Relaxed structures from a DFT study of CHC adsorbed on Rh(111) precovered with 4.0 I per nm²

They can include metastable forms and reference structures, such as a clean host or a free molecule. Learned potentials proposed many of the starting structures, and made any amorphous part.

A slab (C2HI4Rh64), relaxed in rev-vdW-DF2 with the first 32 atoms held:
71
Lattice="10.7803 0 0 -5.3901 9.336 0 0 0 22.5" pbc="T T F"
Rh 0 1.556 6
Rh 2.695 1.556 6
Rh 5.39 1.556 6
Rh 8.085 1.556 6
Rh -1.347 3.89 6
Rh 1.347 3.89 6
Rh 4.043 3.89 6
Rh 6.738 3.89 6
Rh -2.695 6.224 6
Rh 0 6.224 6
Rh 2.695 6.224 6
Rh 5.39 6.224 6
Rh -4.043 8.558 6
Rh -1.348 8.558 6
Rh 1.348 8.558 6
Rh 4.043 8.558 6
Rh 1.347 0.778 8.2
Rh 4.043 0.778 8.2
Rh 6.738 0.778 8.2
Rh 9.433 0.778 8.2
Rh 0 3.112 8.2
Rh 2.695 3.112 8.2
Rh 5.39 3.112 8.2
Rh 8.085 3.112 8.2
Rh -1.347 5.446 8.2
Rh 1.347 5.446 8.2
Rh 4.043 5.446 8.2
Rh 6.738 5.446 8.2
Rh -2.695 7.78 8.2
Rh 0 7.78 8.2
Rh 2.695 7.78 8.2
Rh 5.39 7.78 8.2
Rh -4.05 7.015 10.349
Rh 4.03 7.023 10.334
Rh 5.392 0.007 10.381
Rh 8.081 0.013 10.37
Rh 1.345 2.325 10.372
Rh 4.038 2.326 10.369
Rh 9.43 2.321 10.381
Rh 6.73 2.353 10.382
Rh -0.005 4.67 10.355
Rh 2.693 4.67 10.379
Rh 5.406 4.665 10.361
Rh 8.081 4.656 10.381
Rh -1.345 7.015 10.364
Rh 1.34 7.014 10.355
Rh -2.708 9.323 10.381
Rh 5.392 9.326 10.433
Rh 2.692 1.558 12.549
Rh 5.375 1.595 12.539
Rh -1.328 3.892 12.539
Rh 1.377 3.898 12.545
Rh 4.006 3.887 12.519
Rh -2.603 6.188 12.511
Rh -0.001 6.231 12.521
Rh 5.245 6.178 12.496
Rh 1.303 8.562 12.544
Rh -0.011 1.518 12.575
Rh 8.082 1.577 12.566
Rh 2.659 6.183 12.553
Rh -1.318 8.543 12.563
Rh 4.004 8.592 12.557
Rh -4.084 8.506 12.82
Rh 6.728 3.99 12.877
C 6.61 6.734 13.734
C 7.184 5.563 14.223
I 0.019 3.183 14.738
I 2.638 7.702 14.732
I 2.91 0.151 14.796
I 6.685 2.143 14.817
H 7.569 5.321 15.217

A slab (C2HI4Rh64), relaxed in rev-vdW-DF2 with the first 32 atoms held:
71
Lattice="10.7803 0 0 -5.3901 9.336 0 0 0 22.5" pbc="T T F"
Rh 0 1.556 6
Rh 2.695 1.556 6
Rh 5.39 1.556 6
Rh 8.085 1.556 6
Rh -1.347 3.89 6
Rh 1.347 3.89 6
Rh 4.043 3.89 6
Rh 6.738 3.89 6
Rh -2.695 6.224 6
Rh 0 6.224 6
Rh 2.695 6.224 6
Rh 5.39 6.224 6
Rh -4.043 8.558 6
Rh -1.348 8.558 6
Rh 1.348 8.558 6
Rh 4.043 8.558 6
Rh 1.347 0.778 8.2
Rh 4.043 0.778 8.2
Rh 6.738 0.778 8.2
Rh 9.433 0.778 8.2
Rh 0 3.112 8.2
Rh 2.695 3.112 8.2
Rh 5.39 3.112 8.2
Rh 8.085 3.112 8.2
Rh -1.347 5.446 8.2
Rh 1.347 5.446 8.2
Rh 4.043 5.446 8.2
Rh 6.738 5.446 8.2
Rh -2.695 7.78 8.2
Rh 0 7.78 8.2
Rh 2.695 7.78 8.2
Rh 5.39 7.78 8.2
Rh -1.347 7.012 10.349
Rh 0.003 0.001 10.397
Rh 2.688 0 10.366
Rh 8.084 0.002 10.362
Rh 1.354 2.326 10.381
Rh 4.045 2.334 10.381
Rh 6.734 2.327 10.38
Rh 9.43 2.328 10.378
Rh -2.688 4.663 10.38
Rh -0.001 4.669 10.359
Rh 2.692 4.666 10.376
Rh 5.393 4.671 10.361
Rh 1.351 7.002 10.384
Rh 4.047 7.008 10.373
Rh 6.732 7.006 10.369
Rh -0.003 9.331 10.385
Rh 1.36 3.908 12.538
Rh 4.063 3.876 12.548
Rh 6.765 3.897 12.518
Rh 2.665 6.23 12.543
Rh 5.409 6.225 12.543
Rh 0.019 1.528 12.552
Rh 2.698 1.573 12.566
Rh 5.393 1.566 12.56
Rh 8.065 1.571 12.557
Rh -1.378 3.891 12.55
Rh -2.668 6.159 12.598
Rh 0.023 6.214 12.554
Rh -1.303 8.502 12.62
Rh 1.346 8.541 12.558
Rh -4.101 8.581 12.623
Rh 4.055 8.567 12.569
C -2.901 7.808 13.882
C -1.77 7.146 14.222
I 0.016 3.184 14.726
I 4.065 5.515 14.723
I 8.052 0.031 14.752
I 4.068 1.476 14.866
H -1.258 6.852 15.137

A slab (C2HI4Rh64), relaxed in rev-vdW-DF2 with the first 32 atoms held:
71
Lattice="10.7803 0 0 -5.3901 9.336 0 0 0 22.5" pbc="T T F"
Rh 0 1.556 6
Rh 2.695 1.556 6
Rh 5.39 1.556 6
Rh 8.085 1.556 6
Rh -1.347 3.89 6
Rh 1.347 3.89 6
Rh 4.043 3.89 6
Rh 6.738 3.89 6
Rh -2.695 6.224 6
Rh 0 6.224 6
Rh 2.695 6.224 6
Rh 5.39 6.224 6
Rh -4.043 8.558 6
Rh -1.348 8.558 6
Rh 1.348 8.558 6
Rh 4.043 8.558 6
Rh 1.347 0.778 8.2
Rh 4.043 0.778 8.2
Rh 6.738 0.778 8.2
Rh 9.433 0.778 8.2
Rh 0 3.112 8.2
Rh 2.695 3.112 8.2
Rh 5.39 3.112 8.2
Rh 8.085 3.112 8.2
Rh -1.347 5.446 8.2
Rh 1.347 5.446 8.2
Rh 4.043 5.446 8.2
Rh 6.738 5.446 8.2
Rh -2.695 7.78 8.2
Rh 0 7.78 8.2
Rh 2.695 7.78 8.2
Rh 5.39 7.78 8.2
Rh 5.388 0.005 10.365
Rh 8.079 0.008 10.388
Rh 10.776 0.002 10.366
Rh 1.331 2.336 10.382
Rh 6.753 2.329 10.353
Rh 9.423 2.334 10.37
Rh 4.036 2.355 10.361
Rh 0 4.674 10.376
Rh 2.697 4.667 10.37
Rh 5.365 4.667 10.376
Rh 8.079 4.667 10.373
Rh -1.351 6.998 10.365
Rh 1.353 7.004 10.368
Rh 4.035 7.015 10.397
Rh 6.729 7.001 10.357
Rh -2.699 9.335 10.373
Rh 2.652 1.541 12.513
Rh 5.286 1.517 12.534
Rh -1.322 3.916 12.512
Rh 6.741 3.987 12.534
Rh 1.363 8.539 12.534
Rh -1.379 8.585 12.54
Rh 0.028 1.575 12.557
Rh 1.329 3.873 12.561
Rh -2.681 6.214 12.567
Rh -0.019 6.198 12.55
Rh 2.711 6.224 12.561
Rh 5.372 6.259 12.554
Rh 4.031 8.544 12.551
Rh -4.033 8.572 12.567
Rh 8.077 1.573 12.737
Rh 4.042 3.878 12.73
C 6.638 2.397 13.716
C 5.476 3.007 14.144
I -0.02 7.849 14.718
I 9.621 0.721 14.794
I 2.47 4.741 14.811
I 6.754 6.937 14.756
H 5.142 3.174 15.171

A slab (C2HI4Rh64), relaxed in rev-vdW-DF2 with the first 32 atoms held:
71
Lattice="10.7803 0 0 -5.3901 9.336 0 0 0 22.5" pbc="T T F"
Rh 0 1.556 6
Rh 2.695 1.556 6
Rh 5.39 1.556 6
Rh 8.085 1.556 6
Rh -1.347 3.89 6
Rh 1.347 3.89 6
Rh 4.043 3.89 6
Rh 6.738 3.89 6
Rh -2.695 6.224 6
Rh 0 6.224 6
Rh 2.695 6.224 6
Rh 5.39 6.224 6
Rh -4.043 8.558 6
Rh -1.348 8.558 6
Rh 1.348 8.558 6
Rh 4.043 8.558 6
Rh 1.347 0.778 8.2
Rh 4.043 0.778 8.2
Rh 6.738 0.778 8.2
Rh 9.433 0.778 8.2
Rh 0 3.112 8.2
Rh 2.695 3.112 8.2
Rh 5.39 3.112 8.2
Rh 8.085 3.112 8.2
Rh -1.347 5.446 8.2
Rh 1.347 5.446 8.2
Rh 4.043 5.446 8.2
Rh 6.738 5.446 8.2
Rh -2.695 7.78 8.2
Rh 0 7.78 8.2
Rh 2.695 7.78 8.2
Rh 5.39 7.78 8.2
Rh 8.102 0.003 10.365
Rh -1.34 2.332 10.369
Rh 1.357 2.325 10.379
Rh 4.034 2.345 10.379
Rh 6.733 2.328 10.373
Rh -2.698 4.673 10.355
Rh -0.003 4.654 10.361
Rh 2.687 4.688 10.369
Rh 5.386 4.671 10.37
Rh -1.354 7.028 10.38
Rh 1.364 7 10.364
Rh 4.026 7.005 10.387
Rh 6.722 7.005 10.386
Rh -5.386 9.333 10.361
Rh -2.685 9.325 10.392
Rh -0.01 9.33 10.364
Rh 2.681 1.581 12.543
Rh 5.388 1.595 12.541
Rh 1.313 3.869 12.504
Rh 4.01 3.899 12.543
Rh 6.713 3.912 12.544
Rh -0.1 6.148 12.507
Rh -2.748 6.225 12.52
Rh 4.048 8.59 12.539
Rh 1.358 8.677 12.53
Rh 0.021 1.57 12.566
Rh 8.074 1.552 12.553
Rh -1.33 3.888 12.552
Rh 5.399 6.228 12.552
Rh -4.031 8.528 12.577
Rh 2.595 6.273 12.814
Rh -1.312 8.469 12.896
C 1.104 7.208 13.773
C -0.21 7.251 14.242
I 8.065 3.179 14.729
I 4 1.083 14.797
I 4.164 5.351 14.784
I -5.385 9.332 14.755
H -0.63 7.014 15.223

A slab (C2HI4Rh64), relaxed in rev-vdW-DF2 with the first 32 atoms held:
71
Lattice="10.7803 0 0 -5.3901 9.336 0 0 0 22.5" pbc="T T F"
Rh 0 1.556 6
Rh 2.695 1.556 6
Rh 5.39 1.556 6
Rh 8.085 1.556 6
Rh -1.347 3.89 6
Rh 1.347 3.89 6
Rh 4.043 3.89 6
Rh 6.738 3.89 6
Rh -2.695 6.224 6
Rh 0 6.224 6
Rh 2.695 6.224 6
Rh 5.39 6.224 6
Rh -4.043 8.558 6
Rh -1.348 8.558 6
Rh 1.348 8.558 6
Rh 4.043 8.558 6
Rh 1.347 0.778 8.2
Rh 4.043 0.778 8.2
Rh 6.738 0.778 8.2
Rh 9.433 0.778 8.2
Rh 0 3.112 8.2
Rh 2.695 3.112 8.2
Rh 5.39 3.112 8.2
Rh 8.085 3.112 8.2
Rh -1.347 5.446 8.2
Rh 1.347 5.446 8.2
Rh 4.043 5.446 8.2
Rh 6.738 5.446 8.2
Rh -2.695 7.78 8.2
Rh 0 7.78 8.2
Rh 2.695 7.78 8.2
Rh 5.39 7.78 8.2
Rh 4.031 7.017 10.335
Rh 5.391 0.007 10.377
Rh 8.081 0.016 10.364
Rh 1.345 2.333 10.37
Rh 4.038 2.321 10.38
Rh 9.434 2.324 10.401
Rh 6.735 2.353 10.384
Rh -0.007 4.668 10.356
Rh 2.695 4.671 10.376
Rh 5.406 4.66 10.361
Rh 8.079 4.653 10.375
Rh -4.047 7.019 10.355
Rh -1.345 7.007 10.362
Rh 1.334 7.011 10.369
Rh -2.709 9.324 10.381
Rh 5.386 9.328 10.393
Rh 4.012 3.881 12.52
Rh -2.611 6.188 12.506
Rh 2.681 6.192 12.547
Rh 5.255 6.17 12.497
Rh -1.322 8.56 12.52
Rh 1.299 8.569 12.55
Rh 4.004 8.592 12.534
Rh -0.022 1.539 12.558
Rh 2.719 1.562 12.552
Rh 5.358 1.571 12.558
Rh 8.088 1.583 12.573
Rh -1.313 3.857 12.559
Rh 1.366 3.886 12.56
Rh -0.008 6.241 12.562
Rh -4.045 8.477 12.776
Rh 6.726 3.977 12.873
C 6.636 6.743 13.733
C 7.16 5.553 14.223
I 2.723 7.747 14.727
I 1.406 0.908 14.775
I 6.664 2.132 14.812
I 0.013 4.689 14.764
H 7.529 5.306 15.222

A slab (I4Rh64), relaxed in rev-vdW-DF2 with the first 32 atoms held:
68
Lattice="10.7803 0 0 -5.3901 9.336 0 0 0 22.5" pbc="T T F"
Rh 0 1.556 6
Rh 2.695 1.556 6
Rh 5.39 1.556 6
Rh 8.085 1.556 6
Rh -1.347 3.89 6
Rh 1.347 3.89 6
Rh 4.043 3.89 6
Rh 6.738 3.89 6
Rh -2.695 6.224 6
Rh 0 6.224 6
Rh 2.695 6.224 6
Rh 5.39 6.224 6
Rh -4.043 8.558 6
Rh -1.348 8.558 6
Rh 1.348 8.558 6
Rh 4.043 8.558 6
Rh 1.347 0.778 8.2
Rh 4.043 0.778 8.2
Rh 6.738 0.778 8.2
Rh 9.433 0.778 8.2
Rh 0 3.112 8.2
Rh 2.695 3.112 8.2
Rh 5.39 3.112 8.2
Rh 8.085 3.112 8.2
Rh -1.347 5.446 8.2
Rh 1.347 5.446 8.2
Rh 4.043 5.446 8.2
Rh 6.738 5.446 8.2
Rh -2.695 7.78 8.2
Rh 0 7.78 8.2
Rh 2.695 7.78 8.2
Rh 5.39 7.78 8.2
Rh 2.692 0.005 10.361
Rh 5.397 0.004 10.387
Rh 8.082 0.008 10.375
Rh 10.773 0.003 10.379
Rh -1.345 2.33 10.394
Rh 1.344 2.34 10.377
Rh 4.038 2.324 10.382
Rh 6.736 2.337 10.362
Rh -0.007 4.67 10.363
Rh 2.692 4.668 10.382
Rh 5.391 4.669 10.363
Rh 8.082 4.661 10.374
Rh -4.04 7.01 10.367
Rh -1.345 7.006 10.362
Rh 1.34 7.006 10.376
Rh 4.033 7.008 10.36
Rh 4.031 3.9 12.514
Rh -2.72 6.24 12.511
Rh 2.721 6.189 12.542
Rh 5.406 6.212 12.517
Rh -1.348 8.55 12.525
Rh 4.063 8.563 12.544
Rh -0.027 1.556 12.551
Rh 2.725 1.573 12.556
Rh 5.363 1.551 12.569
Rh 8.085 1.565 12.572
Rh -1.366 3.895 12.552
Rh 1.363 3.899 12.572
Rh 6.718 3.928 12.565
Rh -0.035 6.246 12.56
Rh -4.034 8.509 12.552
Rh 1.305 8.563 12.557
I 1.385 0.726 14.71
I 6.699 2.394 14.737
I -0.05 4.689 14.737
I 2.744 7.753 14.709
